Relaxed structures: Pca21 CoAsS(120) on I-42d CuInSe2(101)

1 cell of CoAsS(120) on 2 of CuInSe2(101), with [001] along [010]; the film is strained by +4.6% and +4.5% in the plane and −1.9% along its normal. The learned potential PET-MAD placed the film on the substrate, for up to three pairs of terminations. DFT then relaxed up to 6 Å on each side of the interface, with the rest of the substrate held and the rest of the film rigid, and the same atoms of each slab alone.

The interface (36 As, 36 Co, 20 Cu, 20 In, 36 S and 40 Se atoms), relaxed in r2SCAN+rVV10:
188
Lattice="5.7861 0 0 0 12.9748 0 0 0 61.44" pbc="T T F"
Se 1.609 2.059 6.953
Se 4.502 8.546 6.953
Cu 0.001 0.68 7.727
Cu 2.894 7.167 7.727
Cu 0.295 3.376 8.321
Cu 3.188 9.863 8.321
Se 1.304 5.729 8.501
Se 4.197 12.217 8.501
In 2.775 1.387 9.145
In 5.669 7.874 9.145
Se 4.431 3.284 9.959
Se 1.538 9.772 9.959
In 2.871 5.309 10.549
In 5.764 11.796 10.549
Se 1.455 0.802 11.351
Se 4.348 7.289 11.351
Cu 0 2.654 11.843
Cu 2.893 9.141 11.843
Se 1.272 4.598 12.49
Se 4.165 11.085 12.49
Cu 2.893 0.055 13.137
Cu 0 6.542 13.137
Se 4.34 1.922 13.629
Se 1.446 8.409 13.629
In 2.893 3.944 14.432
In 0 10.431 14.432
Se 4.514 5.888 15.08
Se 1.621 12.376 15.08
In 0 1.345 15.727
In 2.893 7.833 15.727
Se 1.446 3.368 16.531
Se 4.34 9.855 16.531
Cu 0 5.234 17.022
Cu 2.893 11.721 17.022
Se 4.165 0.691 17.669
Se 1.272 7.178 17.669
Cu 2.893 2.635 18.316
Cu 0 9.123 18.316
Se 4.34 4.502 18.807
Se 1.446 10.989 18.807
In 0 0.037 19.611
In 2.893 6.524 19.611
Se 1.621 1.981 20.258
Se 4.514 8.469 20.258
In 0 3.926 20.906
In 2.893 10.413 20.906
Se 1.446 5.948 21.709
Se 4.34 12.435 21.709
Cu 2.893 1.327 22.201
Cu 0 7.814 22.201
Se 4.165 3.271 22.848
Se 1.272 9.759 22.848
Cu 2.893 5.216 23.495
Cu 0 11.703 23.495
Se 1.446 0.595 23.986
Se 4.34 7.082 23.986
In 0 2.617 24.79
In 2.893 9.104 24.79
Se 1.621 4.561 25.437
Se 4.514 11.049 25.437
In 2.893 0.018 26.085
In 0 6.506 26.085
Se 4.317 2.063 26.821
Se 1.481 8.474 26.967
Cu 3.064 4.035 27.3
Cu 5.681 10.244 27.444
Se 1.227 12.229 27.922
Se 4.151 5.984 28.104
Cu 0.073 1.226 28.483
Se 1.284 3.281 28.73
Cu 2.797 7.85 29.002
Se 4.368 9.643 29.377
In 0.197 5.369 29.853
In 2.71 11.624 29.988
Se 4.263 0.81 30.175
In 2.972 3.108 30.606
Se 1.591 7.177 31.018
Se 5.248 3.791 31.933
Se 1.67 10.24 31.933
In 4.754 9.371 32.14
S 1.141 0.392 32.218
Co 4.805 1.205 32.508
As 2.566 5.256 32.593
As 2.556 2.006 32.882
S 4.093 12.134 32.905
Co 4.627 5.262 33.724
Co 1.942 11.828 33.669
S 1.119 5.095 34.405
As 5.458 1.782 34.649
S 1.141 8.32 34.591
As 5.512 11.463 34.577
Co 4.829 9.148 34.844
Co 1.864 2.736 34.942
S 4.046 6.938 35.138
As 2.589 10.057 35.104
S 4.046 3.626 35.16
As 2.565 0.425 35.302
Co 1.848 6.658 35.997
Co 4.773 0.146 36.201
As 5.426 6.349 36.926
S 1.181 3.172 37.029
As 5.466 9.614 37.031
S 1.177 12.827 37.012
Co 4.751 4.035 37.261
Co 1.88 10.558 37.344
As 2.543 4.993 37.562
As 2.54 8.264 37.635
S 4.077 11.429 37.585
S 4.076 1.774 37.669
Co 1.865 1.489 38.471
Co 4.758 7.967 38.585
As 5.439 1.165 39.403
S 1.18 7.666 39.403
As 5.445 4.464 39.469
S 1.179 10.96 39.472
Co 4.759 11.819 39.708
Co 1.862 5.425 39.784
S 4.074 6.286 40.018
As 2.553 12.774 40.022
As 2.543 3.104 40.088
S 4.074 9.575 40.088
Co 1.865 9.276 40.905
Co 4.758 2.78 41.019
S 1.18 2.478 41.837
As 5.439 8.953 41.837
S 1.179 5.772 41.906
As 5.445 12.251 41.903
Co 4.759 6.631 42.142
Co 1.862 0.237 42.218
S 4.074 1.098 42.452
S 4.074 4.387 42.522
As 2.553 7.587 42.456
As 2.543 10.891 42.522
Co 1.865 4.088 43.339
Co 4.758 10.567 43.453
S 1.179 0.584 44.34
As 5.439 3.765 44.271
As 5.445 7.064 44.337
S 1.18 10.265 44.271
Co 4.759 1.443 44.576
Co 1.862 8.024 44.652
As 2.553 2.399 44.89
S 4.074 8.886 44.886
As 2.543 5.704 44.956
S 4.074 12.175 44.956
Co 1.865 11.875 45.773
Co 4.758 5.379 45.887
S 1.18 5.078 46.705
As 5.439 11.552 46.705
As 5.445 1.876 46.771
S 1.179 8.371 46.774
Co 4.759 9.23 47.01
Co 1.862 2.837 47.086
S 4.074 3.698 47.32
As 2.553 10.186 47.324
As 2.543 0.516 47.39
S 4.074 6.987 47.39
Co 1.865 6.688 48.207
Co 4.758 0.192 48.321
S 1.177 12.889 49.12
S 1.159 3.203 49.205
As 5.433 6.373 49.167
As 5.432 9.652 49.22
Co 4.758 4.057 49.444
Co 1.857 10.64 49.501
As 2.569 5 49.726
S 4.064 11.49 49.724
S 4.051 1.852 49.792
As 2.522 8.311 49.883
Co 1.885 1.553 50.596
Co 4.742 7.99 50.808
As 5.469 1.215 51.48
S 1.162 11.091 51.538
As 5.455 4.54 51.718
S 1.109 7.7 51.668
Co 1.918 5.481 51.829
Co 4.789 11.923 51.787
As 2.619 12.863 52.109
S 3.963 6.291 52.163
As 2.568 3.2 52.303
S 4.069 9.68 52.357
Co 1.767 9.529 52.801
Co 4.815 2.682 53.103
S 1.05 2.475 53.933
As 5.651 12.44 53.906
As 5.718 9.812 54.034
Co 1.936 0.52 54.144
S 3.975 1.147 54.529

The strained slab of Pca21 CoAsS(120) alone (36 As, 36 Co and 36 S atoms), relaxed in r2SCAN+rVV10:
108
Lattice="5.7861 0 0 0 12.9748 0 0 0 35.84" pbc="T T F"
S 1.026 0.495 6.778
Co 4.778 1.149 7.149
As 2.877 4.914 7.246
As 2.729 2.295 7.347
S 3.903 12.185 7.385
Co 1.884 11.985 8.204
Co 4.68 5.137 8.547
S 1.205 4.944 8.925
As 5.421 11.446 9.001
S 1.045 8.348 9.118
As 5.498 1.783 9.184
Co 1.897 2.719 9.49
Co 4.79 9.175 9.473
As 2.526 10.104 9.592
S 3.987 6.957 9.662
As 2.564 0.467 9.822
S 4.05 3.55 9.761
Co 1.843 6.657 10.502
Co 4.762 0.11 10.687
As 5.414 6.34 11.425
S 1.163 12.806 11.508
S 1.175 3.156 11.584
As 5.455 9.632 11.581
Co 4.746 4.013 11.807
Co 1.855 10.567 11.855
As 2.534 4.993 12.088
As 2.525 8.263 12.147
S 4.058 11.43 12.107
S 4.067 1.754 12.201
Co 1.856 1.48 12.995
Co 4.749 7.959 13.108
As 5.43 1.157 13.927
S 1.17 7.657 13.927
As 5.436 4.455 13.993
S 1.17 10.951 13.995
Co 4.75 11.81 14.232
Co 1.852 5.416 14.307
S 4.065 6.277 14.541
As 2.543 12.765 14.546
As 2.534 3.095 14.611
S 4.064 9.566 14.612
Co 1.856 9.267 15.429
Co 4.749 2.771 15.542
S 1.17 2.47 16.361
S 1.17 5.763 16.429
As 5.43 8.944 16.361
As 5.436 12.243 16.427
Co 1.852 0.229 16.741
Co 4.75 6.622 16.666
S 4.065 1.09 16.975
S 4.064 4.379 17.046
As 2.543 7.578 16.98
As 2.534 10.882 17.045
Co 1.856 4.08 17.863
Co 4.749 10.558 17.976
As 5.43 3.756 18.795
S 1.17 10.257 18.795
S 1.17 0.576 18.863
As 5.436 7.055 18.861
Co 4.75 1.435 19.099
Co 1.852 8.016 19.175
As 2.543 2.39 19.414
S 4.065 8.877 19.41
As 2.534 5.695 19.479
S 4.064 12.166 19.48
Co 1.856 11.867 20.297
Co 4.749 5.37 20.41
S 1.17 5.069 21.229
As 5.43 11.543 21.229
As 5.436 1.867 21.295
S 1.17 8.363 21.297
Co 4.75 9.222 21.534
Co 1.852 2.828 21.609
S 4.065 3.689 21.843
As 2.543 10.177 21.848
As 2.534 0.507 21.913
S 4.064 6.978 21.914
Co 1.856 6.679 22.731
Co 4.749 0.183 22.844
S 1.167 12.88 23.643
S 1.149 3.194 23.728
As 5.423 6.365 23.691
As 5.422 9.643 23.743
Co 4.748 4.048 23.968
Co 1.848 10.632 24.025
As 2.559 4.991 24.249
S 4.054 11.481 24.247
S 4.042 1.843 24.316
As 2.512 8.302 24.407
Co 1.875 1.544 25.12
Co 4.732 7.981 25.332
As 5.459 1.206 26.003
S 1.152 11.082 26.062
As 5.446 4.531 26.242
S 1.099 7.691 26.192
Co 4.78 11.914 26.311
Co 1.908 5.472 26.353
As 2.61 12.854 26.632
S 3.953 6.283 26.687
As 2.558 3.192 26.826
S 4.06 9.671 26.881
Co 1.757 9.52 27.325
Co 4.805 2.673 27.627
As 5.641 12.431 28.43
S 1.04 2.466 28.457
As 5.708 9.803 28.558
Co 1.926 0.512 28.668
S 3.966 1.138 29.053

The interface (36 As, 36 Co, 20 Cu, 20 In, 36 S and 40 Se atoms), relaxed in r2SCAN+rVV10:
188
Lattice="5.7861 0 0 0 12.9748 0 0 0 61.44" pbc="T T F"
Se 1.385 5.8 6.548
Se 4.278 12.288 6.548
Se 4.601 3.359 7.716
Se 1.708 9.846 7.716
In 3.33 1.174 7.924
In 0.437 7.661 7.924
In 2.916 5.156 8.49
In 0.023 11.643 8.49
Se 1.32 0.78 9.451
Se 4.214 7.267 9.451
Cu 5.642 2.715 9.773
Cu 2.749 9.202 9.773
Se 1.292 4.567 10.486
Se 4.185 11.055 10.486
Cu 2.911 0.029 11.115
Cu 0.018 6.517 11.115
Se 4.328 1.921 11.642
Se 1.435 8.408 11.642
In 2.893 3.944 12.437
In 0 10.431 12.437
Se 4.514 5.888 13.084
Se 1.621 12.376 13.084
In 0 1.345 13.732
In 2.893 7.833 13.732
Se 1.446 3.368 14.535
Se 4.34 9.855 14.535
Cu 0 5.234 15.026
Cu 2.893 11.721 15.026
Se 4.165 0.691 15.674
Se 1.272 7.178 15.674
Cu 2.893 2.635 16.321
Cu 0 9.123 16.321
Se 4.34 4.502 16.812
Se 1.446 10.989 16.812
In 0 0.037 17.616
In 2.893 6.524 17.616
Se 1.621 1.981 18.263
Se 4.514 8.469 18.263
In 0 3.926 18.91
In 2.893 10.413 18.91
Se 1.446 5.948 19.714
Se 4.34 12.435 19.714
Cu 2.893 1.327 20.205
Cu 0 7.814 20.205
Se 4.165 3.271 20.852
Se 1.272 9.759 20.852
Cu 2.893 5.216 21.5
Cu 0 11.703 21.5
Se 1.446 0.595 21.991
Se 4.34 7.082 21.991
In 0 2.617 22.794
In 2.893 9.104 22.794
Se 1.621 4.561 23.442
Se 4.514 11.049 23.442
In 2.893 0.018 24.089
In 0 6.506 24.089
Se 4.34 2.041 24.893
Se 1.446 8.528 24.893
Cu 2.893 3.907 25.384
Cu 0 10.395 25.384
Se 4.165 5.851 26.031
Se 1.272 12.339 26.031
Cu 5.742 1.289 26.71
Cu 2.885 7.797 26.683
Se 1.479 3.105 27.172
Se 4.375 9.628 27.155
In 0.092 5.174 27.899
In 2.95 11.657 27.898
Se 1.589 7.192 28.617
Se 4.513 0.638 28.69
In 2.84 2.576 29.366
In 5.662 9.056 29.37
Se 4.273 4.734 29.91
Se 1.52 11.043 29.958
Cu 3.275 6.895 30.23
Cu 0.267 0.051 30.465
Se 1.108 2.208 31.316
Se 4.488 8.376 31.541
Cu 3.065 10.181 31.636
Cu 4.726 3.194 31.69
S 5.402 12.656 32.647
Co 1.737 0.502 32.828
As 3.917 1.485 33.059
As 3.584 4.722 33.215
S 2.545 11.502 33.302
Co 4.581 11.176 34.077
Co 1.788 4.549 34.441
S 5.279 4.268 34.79
As 1.012 10.696 34.891
As 1.023 1.069 34.957
S 5.425 7.615 35.007
Co 4.605 2.006 35.263
Co 1.676 8.452 35.34
S 2.441 2.858 35.526
As 3.934 9.364 35.468
S 2.467 6.291 35.581
As 3.93 12.718 35.655
Co 4.635 5.951 36.389
Co 1.713 12.379 36.516
As 1.051 5.619 37.308
S 5.301 2.434 37.388
As 1.019 8.917 37.448
S 5.314 12.101 37.353
Co 1.732 3.289 37.628
Co 4.618 9.849 37.714
As 3.942 4.264 37.931
S 2.407 1.042 38.03
As 3.953 7.552 38.013
S 2.417 10.722 37.955
Co 4.623 0.764 38.841
Co 1.73 7.243 38.954
As 1.049 0.441 39.773
As 1.043 3.74 39.838
S 5.309 6.941 39.773
S 5.309 10.235 39.841
Co 1.729 11.094 40.077
Co 4.627 4.7 40.153
S 2.414 5.561 40.387
As 3.936 12.05 40.392
As 3.945 2.379 40.457
S 2.415 8.85 40.458
Co 4.623 8.551 41.275
Co 1.73 2.055 41.388
S 5.309 1.754 42.207
As 1.049 8.228 42.207
S 5.309 5.047 42.275
As 1.043 11.527 42.273
Co 1.729 5.907 42.511
Co 4.627 12.488 42.587
S 2.414 0.374 42.821
As 3.936 6.862 42.826
S 2.415 3.663 42.892
As 3.945 10.167 42.891
Co 4.623 3.364 43.709
Co 1.73 9.842 43.822
As 1.049 3.041 44.641
S 5.309 9.541 44.641
As 1.043 6.339 44.706
S 5.309 12.835 44.709
Co 1.729 0.719 44.945
Co 4.627 7.3 45.021
As 3.936 1.675 45.26
As 3.945 4.979 45.325
S 2.414 8.161 45.255
S 2.415 11.45 45.326
Co 4.623 11.151 46.143
Co 1.73 4.655 46.256
As 1.043 1.152 47.141
S 5.309 4.353 47.075
S 5.309 7.647 47.143
As 1.049 10.828 47.075
Co 1.729 8.506 47.379
Co 4.627 2.112 47.455
S 2.414 2.974 47.689
As 3.936 9.462 47.694
S 2.415 6.262 47.76
As 3.945 12.766 47.759
Co 4.623 5.963 48.577
Co 1.73 12.442 48.69
As 1.056 5.649 49.537
S 5.312 12.165 49.489
S 5.33 2.479 49.574
As 1.057 8.927 49.589
Co 1.731 3.333 49.814
Co 4.631 9.916 49.871
As 3.92 4.275 50.095
S 2.425 10.765 50.093
S 2.437 1.127 50.162
As 3.967 7.587 50.253
Co 4.604 0.829 50.966
Co 1.747 7.266 51.178
As 1.02 0.49 51.849
S 5.327 10.367 51.908
S 5.38 6.976 52.038
As 1.033 3.815 52.088
Co 4.571 4.756 52.199
Co 1.699 11.198 52.157
S 2.526 5.567 52.533
As 3.869 12.138 52.478
As 3.921 2.476 52.672
S 2.419 8.955 52.726
Co 4.722 8.805 53.171
Co 1.674 1.958 53.473
S 5.439 1.75 54.303
As 0.838 11.716 54.275
As 0.771 9.087 54.404
Co 4.553 12.771 54.514
S 2.513 0.422 54.899
